Relaxed crystal structures

CaMgSi (Pnma), relaxed in LAK:
{"group": "Pnma", "cell": {"a": 9.861, "b": 4.658, "c": 6.811}, "sites": [["Ca", "4c", 0.1378, 0.25, -0.0009], ["Mg", "4c", 0.1066, 0.25, 0.5104], ["Si", "4c", 0.3847, 0.25, 0.2333]]}

SrCaSi (Pnma), relaxed in LAK:
{"group": "Pnma", "cell": {"a": 10.479, "b": 5.233, "c": 7.417}, "sites": [["Sr", "4c", 0.128, 0.25, -0.0138], ["Ca", "4c", 0.1205, 0.25, 0.4874], ["Si", "4c", 0.3754, 0.25, 0.235]]}

KAlSi (P63/mmc), relaxed in LAK:
{"group": "P6_3/mmc", "cell": {"a": 4.235, "c": 10.886}, "sites": [["K", "2a", 0, 0, 0], ["Al", "2c", "1/3", "2/3", 0.25], ["Si", "2d", "1/3", "2/3", 0.75]]}

Sr2Si (Pnma), relaxed in LAK:
{"group": "Pnma", "cell": {"a": 8.155, "b": 5.156, "c": 9.579}, "sites": [["Sr", "4c", 0.0193, 0.25, 0.1756], ["Sr", "4c", 0.151, 0.25, 0.5779], ["Si", "4c", 0.2537, 0.25, 0.8978]]}

BaSi2 (Pnma), relaxed in LAK:
{"group": "Pnma", "cell": {"a": 12.255, "b": 4.107, "c": 6.958}, "sites": [["Ba", "4c", 0.1633, 0.25, 0.4859], ["Si", "4c", 0.1127, 0.25, -0.0061], ["Si", "4c", 0.9446, 0.25, 0.1747]]}
